Relaxed structures: amorphous In56Sn24Zn20 oxide

A learned potential made each cell by melting and quenching, and DFT then relaxed it at 0 K.

A cell of the glass, with its volume free (In22O59Sn9Zn8), relaxed in r2SCAN+rVV10:
98
Lattice="10.7289 0 0 0 10.7289 0 0 0 10.7289" pbc="T T T"
O 3.214 4.582 0.141
O 1.049 6.526 0.144
In 2.504 8.312 0.238
Sn 6.015 9.368 0.249
In 0.023 2.878 0.301
In 7.778 5.037 0.266
In 4.637 6.097 0.515
In 10.039 7.567 0.587
In 3.106 2.416 0.695
Zn 8.831 0.272 0.855
In 6.14 1.757 0.979
O 5.859 7.691 1.265
O 9.321 4.017 1.522
O 8.424 6.723 1.558
O 6.153 5.065 1.738
Zn 1.894 5.319 1.674
O 1.545 3.374 1.777
O 3.138 6.975 1.808
O 0.987 8.804 1.779
O 10.271 1.421 1.896
O 5.564 10.447 1.963
O 4.565 2.366 2.297
O 2.189 0.781 2.368
O 7.66 1.343 2.355
O 9.138 9.671 2.394
Sn 0.314 10.488 2.644
Zn 9.542 5.548 2.783
Sn 6.697 6.791 2.905
Zn 4.015 0.129 3.113
O 0.636 6.004 3.057
In 8.986 2.65 3.264
In 5.231 4.033 3.444
In 7.19 10.326 3.446
In 1.941 7.657 3.468
Sn 2.009 2.507 3.61
O 7.273 3.656 3.995
O 3.1 4.145 3.959
O 5.128 6.134 3.979
O 3.361 9.128 3.984
O 8.254 6.195 4.101
O 6.535 8.404 4.123
O 0.186 3.023 4.245
O 0.554 0.046 4.591
O 3.171 1.271 4.755
O 5.88 0.389 4.982
Zn 0.601 5.889 5.086
O 0.21 7.9 5.086
In 8.855 7.853 5.103
O 8.361 9.841 5.214
O 2.451 6.454 5.259
In 4.54 7.872 5.284
Zn 2.313 10.327 5.344
O 8.893 2.078 5.563
O 5.057 3.634 5.637
In 7.298 3.692 6.041
Sn 3.441 4.85 5.979
O 9.901 5.028 5.964
In 9.834 0.185 6.133
In 4.759 1.634 6.145
Sn 10.537 3.112 6.295
O 1.79 3.602 6.389
Zn 6.725 10.102 6.397
O 2.688 8.955 6.593
O 4.641 6.315 6.707
Zn 1.024 8.059 7.003
O 5.452 8.838 7.098
O 8.522 7.506 7.224
O 0.46 1.405 7.306
O 7.366 5.237 7.392
O 3.536 0.938 7.644
O 6.374 2.417 7.568
O 10.402 9.482 7.603
O 8.051 0.018 7.741
O 9.274 3.471 7.923
Sn 9.375 5.585 7.885
O 0.68 6.349 7.918
In 6.13 6.869 8.022
O 3.51 4.248 8.119
In 2.196 2.478 8.25
In 3.679 9.626 8.276
Sn 8.632 8.998 8.579
In 8.034 1.865 8.815
In 5.392 3.655 9.025
In 0.427 0.045 9.219
O 0.886 3.922 9.345
Sn 2.043 5.559 9.306
O 1.793 9.281 9.293
O 6.929 8.341 9.421
O 3.482 6.98 9.521
O 5.998 5.55 9.712
O 9.074 6.169 9.755
O 9.663 1.339 10.004
O 1.692 1.522 10.118
O 4.688 2.064 10.174
O 7.202 3.11 10.321
O 9.662 9.32 10.265
O 4.203 9.557 10.297
O 7.147 0.217 10.497

A cell of the glass, with its volume free (In22O61Sn10Zn8), relaxed in r2SCAN+rVV10:
101
Lattice="10.9212 0 0 0 10.9212 0 0 0 10.9212" pbc="T T T"
Zn 0.666 8.187 0.038
O 8.043 2 0.091
O 10.491 3.833 0.319
In 6.738 3.699 0.354
O 3.773 7.663 0.904
O 10.89 0.131 0.985
O 6.867 7.569 0.973
O 2.906 0.289 1.069
O 5.457 10.653 1.146
O 9.972 7.283 1.154
In 8.969 0.586 1.44
O 5.341 5.058 1.368
O 1.58 5.2 1.353
O 3.438 2.737 1.806
In 10.046 5.251 1.79
O 1.321 8.759 1.872
O 8.008 4.358 1.961
In 6.366 9.139 2.302
In 2.453 6.955 2.43
Sn 1.379 10.792 2.419
Sn 4.434 0.937 2.468
O 5.919 2.422 2.505
Zn 1.644 3.556 2.491
In 7.08 6.16 2.543
O 8.316 9.849 2.768
O 0.967 1.798 3.046
Sn 4.57 3.995 2.969
In 10.223 8.294 3.087
O 8.819 1.69 3.22
O 9.025 6.421 3.415
O 10.866 4.144 3.454
O 3.061 0.019 3.646
O 2.932 4.973 3.574
O 10.888 10.289 3.739
In 7.462 3.216 3.772
O 0.862 6.874 3.806
O 6.384 7.659 3.792
O 5.572 10.522 3.815
O 5.996 4.946 4.127
O 3.715 7.659 4.154
Sn 10.431 2.327 4.372
O 4.052 2.723 4.546
In 7.747 10.897 4.527
In 10.271 5.669 4.903
O 8.903 3.923 5.132
Sn 3.957 9.794 5.08
O 10.073 8.282 5.22
Sn 5.361 6.772 5.285
O 6.956 1.805 5.393
In 2.493 3.954 5.434
O 2.014 9.31 5.452
O 9.629 0.801 5.606
In 2.12 7.232 5.555
O 0.856 2.695 5.8
Sn 0.138 10.141 5.753
O 7.376 9.565 6.042
O 1.085 5.434 6.14
In 5.019 2.088 6.288
O 3.865 5.672 6.277
O 4.782 8.409 6.37
O 4.607 0.116 6.547
O 6.946 6.411 6.53
In 8.622 8.06 6.736
Zn 8.231 1.445 6.931
In 7.83 4.542 6.899
O 9.517 6.108 7.1
O 1.308 0.183 7.185
O 3.194 3.129 7.331
O 5.875 3.716 7.342
O 10.084 9.536 7.402
O 1.538 7.63 7.543
In 5.994 9.661 7.638
O 8.851 3.023 7.732
In 1.126 2.147 7.841
Sn 0.384 6.089 8.001
Sn 4.288 4.712 8.08
Zn 1.29 9.406 8.209
O 7.436 0.343 8.316
O 0.444 4.116 8.571
O 7.557 8.199 8.676
Zn 6.982 6.395 8.928
O 5.106 6.242 9.054
In 9.325 10.502 9.067
O 10.483 1.307 9.216
O 5.07 10.083 9.437
In 9.339 3.121 9.685
O 7.788 4.842 9.777
O 10.172 8.721 9.777
O 3.331 4.614 9.934
O 0.827 6.364 9.927
O 1.882 2.365 10.023
O 1.837 9.705 9.993
In 6.443 0.575 10.234
O 5.416 2.403 10.277
Zn 1.098 0.61 10.428
Sn 1.336 4.432 10.417
Zn 3.625 2.552 10.719
In 8.485 8.128 10.752
Zn 4.415 6.144 10.87
In 3.712 9.543 10.886
O 8.091 10.244 10.875

A cell of the glass, with its volume free (In22O59Sn9Zn8), relaxed in r2SCAN+rVV10:
98
Lattice="10.8279 0 0 0 10.8279 0 0 0 10.8279" pbc="T T T"
O 8.494 2.947 0.085
Zn 2.126 3.733 0.489
Zn 10.08 1.733 0.658
O 6.862 5.704 0.709
O 8.534 9.279 0.834
O 0.705 0.104 0.953
Zn 5.007 6.671 0.99
O 6.322 0.374 1.145
In 8.224 7.256 1.115
O 2.771 8.946 1.149
O 0.186 8.058 1.175
O 1.421 5.45 1.291
O 6.001 8.471 1.349
O 9.647 5.505 1.396
In 4.471 10.052 1.397
O 3.692 3.852 1.576
O 0.816 2.771 1.732
O 6.389 2.923 1.657
In 7.977 4.252 1.823
In 10.122 9.679 2.145
O 9.313 0.813 2.24
O 3.404 1.01 2.188
Sn 4.686 2.532 2.617
O 4.046 6.789 2.623
Sn 1.433 1.034 2.668
Sn 0.236 4.616 2.733
Zn 3.398 5.079 3.123
O 7.689 6.841 3.089
In 2.439 8.226 3.173
In 7.596 0.413 3.278
O 9.346 3.728 3.349
In 5.815 7.838 3.495
O 4.174 9.418 3.542
O 1.1 9.979 3.494
O 5.87 1.408 3.903
O 4.822 3.946 4.032
O 1.81 4.371 4.048
O 10.79 6.281 3.954
O 9.341 9.193 4.045
Zn 9.168 7.185 4.232
O 0.661 1.655 4.475
O 6.591 9.679 4.452
O 2.434 7.179 5.024
O 8.649 0.955 5.086
O 5.679 6.564 5.093
O 3.711 1.719 5.208
In 4.734 10.648 5.164
In 10.487 10.569 5.207
In 9.376 2.912 5.316
Sn 5.555 2.78 5.535
O 7.388 3.657 5.505
Zn 7.887 8.969 5.596
In 2.004 2.868 5.684
Sn 0.916 5.928 5.693
O 8.503 7.225 6.133
O 0.029 4.105 6.161
In 7.239 5.59 6.28
In 4.079 6.084 6.261
O 1.117 10.472 6.635
O 2.357 4.918 6.716
O 5.921 1.207 6.827
O 4.844 4.073 6.853
O 8.987 9.832 6.923
O 0.268 7.353 6.995
O 4.375 9.738 7.024
In 7.899 0.732 7.323
O 9.547 1.994 7.419
In 1.773 8.704 7.544
O 5.913 6.395 7.66
O 2.265 2.25 7.763
O 3.338 7.374 7.783
O 8.282 4.965 8.077
In 9.341 8.08 8.168
Zn 1.434 4.02 8.315
In 0.591 0.735 8.374
In 5.216 8.206 8.415
In 4.128 0.295 8.544
In 4.294 3.365 8.693
In 9.417 3.484 8.978
O 7.277 8.565 8.951
O 2.315 10.242 9.131
O 10.694 9.558 9.155
O 6.222 3.64 9.439
O 0.131 4.822 9.427
In 6.824 5.643 9.422
O 7.439 0.649 9.456
Zn 3.069 6.347 9.494
O 2.858 4.436 9.658
O 0.076 2.106 9.78
O 1.502 7.414 9.769
O 4.579 1.703 9.961
O 4.89 6.686 9.979
O 9.177 6.957 9.984
O 5.009 9.749 9.955
Sn 6.984 9.776 10.544
Sn 6.584 2.091 10.636
Sn 1.277 9.269 10.656
Sn 0.107 6.296 10.774

A cell of the glass, with its volume free (In22O61Sn10Zn8), relaxed in r2SCAN+rVV10:
101
Lattice="10.9248 0 0 0 10.9248 0 0 0 10.9248" pbc="T T T"
O 8.934 7.61 0.056
O 0.144 1.977 0.626
O 1.093 9.088 0.6
In 7.346 6.337 0.711
O 9.192 10.685 0.65
O 5.629 1.248 0.821
Sn 1.922 2.941 0.91
O 6.844 9.401 0.949
In 10.434 6.273 1.045
O 2.791 0.936 1.131
O 3.858 3.511 1.174
O 6.432 4.493 1.269
O 4 9.264 1.256
O 8.481 2.32 1.371
O 0.805 4.705 1.49
Zn 10.31 9.364 1.51
In 7.418 0.47 1.649
O 5.316 6.979 1.594
Zn 2.16 10.061 1.863
O 8.639 5.938 2.409
In 4.313 1.566 2.501
In 4.64 4.97 2.542
O 10.585 7.759 2.523
Sn 5.681 8.924 2.488
In 8.049 3.938 2.569
In 10.33 1.623 2.65
O 0.254 10.689 2.727
O 1.892 2.822 3.061
O 2.692 5.68 3.218
O 5.76 10.844 3.217
O 10.028 3.516 3.403
O 5.151 3.141 3.546
Sn 0.867 4.581 3.522
O 7.394 8.225 3.549
O 8.52 0.619 3.568
O 2.192 9.308 3.717
Sn 9.259 7.267 3.911
In 2.89 7.456 4.172
O 4.781 8.318 4.194
O 3.465 0.924 4.404
O 7.604 3.724 4.541
O 5.437 5.621 4.548
Sn 0.687 10.188 4.637
O 10.653 5.945 4.67
O 0.507 1.304 4.895
Zn 8.255 10.096 4.884
Zn 8.213 1.853 5.003
O 9.938 8.951 4.985
Sn 2.339 2.367 5.193
Sn 6.28 7.364 5.227
In 5.183 0.038 5.283
Sn 5.726 3.659 5.4
O 1.311 4.069 5.426
O 8.158 6.642 5.513
O 6.716 9.355 5.841
O 6.434 1.667 6.005
In 8.81 4.675 6.052
O 2.304 7.348 6.082
O 3.947 3.276 6.208
O 9.131 2.665 6.519
O 9.018 0.091 6.595
In 0.872 5.899 6.614
O 0.848 10.247 6.651
O 6.818 4.488 6.92
O 4.32 10.203 6.95
In 10.77 1.424 7.008
O 5.4 7.233 7.15
O 1.955 1.809 7.189
In 9.881 9.212 7.275
Zn 3.472 6.932 7.534
Zn 2.605 10.779 7.498
O 10.057 5.2 7.594
In 7.769 1.552 7.913
O 2.445 5.263 7.861
O 0.3 7.684 7.906
In 6.054 9.306 7.863
In 3.22 3.261 8.285
O 8.266 8.131 8.256
In 6.069 5.586 8.41
O 7.211 10.732 8.885
O 9.896 1.65 8.962
In 9.586 6.595 9.051
O 4.354 1.814 9.285
O 10.386 9.732 9.33
O 2.242 10.33 9.341
O 7.347 2.95 9.448
O 4.634 4.56 9.378
O 3.029 7.327 9.606
Sn 1.201 8.599 9.614
O 4.975 9.398 9.625
Zn 1.98 5.483 9.756
O 1.863 3.585 9.956
O 6.23 6.937 9.957
In 8.254 9.414 10.129
O 0.53 6.673 10.218
Zn 10.736 0.446 10.324
In 4.023 0.149 10.423
In 9.252 3.027 10.407
In 5.544 3.073 10.606
O 9.08 5.079 10.621
Sn 4.582 7.863 10.763

A cell of the glass, with its volume free (In22O60Sn10Zn7), relaxed in r2SCAN+rVV10:
99
Lattice="10.8922 0 0 0 10.8922 0 0 0 10.8922" pbc="T T T"
O 8.075 7.397 0.176
O 0.213 7.881 0.281
In 0.989 9.92 0.261
In 4.298 9.679 0.454
Zn 6.135 6.806 0.686
In 6.545 3.19 0.896
In 9.046 5.642 0.936
O 2.668 0.245 1.111
Zn 3.696 4.503 1.091
O 0.198 5.16 1.249
O 8.01 1.421 1.265
In 9.308 8.73 1.316
O 2.306 2.849 1.351
In 1.812 6.916 1.405
O 3.656 7.88 1.547
O 5.329 1.774 1.71
O 7.733 4.516 2.041
O 0.108 10.08 2.236
O 5.007 10.128 2.368
O 10.199 2.691 2.478
Sn 0.944 3.767 2.631
O 2.339 5.223 2.643
O 6.265 7.082 2.612
O 8.069 9.806 2.63
In 9.642 0.679 2.72
In 3.561 1.514 2.736
O 4.893 4.507 2.674
O 9.15 7.115 2.739
In 6.585 0.524 2.888
O 1.339 7.725 3.252
In 4.601 8.241 3.329
Sn 6.557 5.221 3.547
Zn 1.288 9.639 3.696
O 2.361 2.908 4.066
In 10.656 6.73 4.062
In 7.653 8.328 4.139
O 2.713 0.173 4.212
O 8.16 1.166 4.157
O 10.799 4.617 4.298
In 3.396 5.023 4.392
O 5.185 1.59 4.499
In 9.322 3.045 4.592
O 7.357 3.665 4.606
O 10.668 1.259 4.676
O 5.791 9.321 4.807
O 3.951 7.086 4.922
O 7.218 6.454 5
Zn 4.471 10.853 5.221
Sn 1.594 1.531 5.358
O 5.123 4.561 5.408
O 1.033 9.177 5.51
O 8.872 9.342 5.498
Sn 6.052 2.807 5.915
O 2.039 5.509 5.913
Zn 8.587 0.359 5.953
O 10.538 6.87 6.095
In 2.22 7.568 6.208
O 9.403 3.966 6.638
Sn 0.275 4.921 6.617
O 0.886 2.913 6.731
In 5.923 6.077 6.66
Zn 5.372 8.863 6.7
Sn 10.342 8.98 6.831
O 7.257 1.496 6.887
O 2.009 0.663 7.086
O 4.633 10.595 7.109
O 10.081 0.108 7.3
O 6.66 7.774 7.495
O 4.812 2.595 7.603
O 6.784 4.378 7.648
O 3.696 8.165 7.57
O 1.105 8.572 7.985
Sn 0.435 1.468 8.189
O 4.428 5.63 8.196
In 2.804 9.999 8.282
In 5.792 0.869 8.417
O 0.681 5.724 8.431
In 8.516 3.663 8.513
O 9.363 8.241 8.452
Sn 5.257 4.034 9.008
O 9.67 2.02 9.232
Zn 0.047 7.438 9.229
In 7.47 8.376 9.262
O 1.499 2.823 9.432
In 3.709 7.117 9.449
O 7.155 10.485 9.428
O 1.396 0.327 9.592
O 4.185 0.358 9.745
O 6.994 2.438 9.742
O 9.464 4.731 10.011
In 0.763 4.594 10.14
O 2.689 8.877 10.161
Sn 8.435 0.85 10.291
O 5.467 8.129 10.27
Sn 2.795 1.698 10.524
O 4.188 3.173 10.465
O 6.04 5.001 10.684
O 2.634 5.718 10.703
O 9.719 10.332 10.846
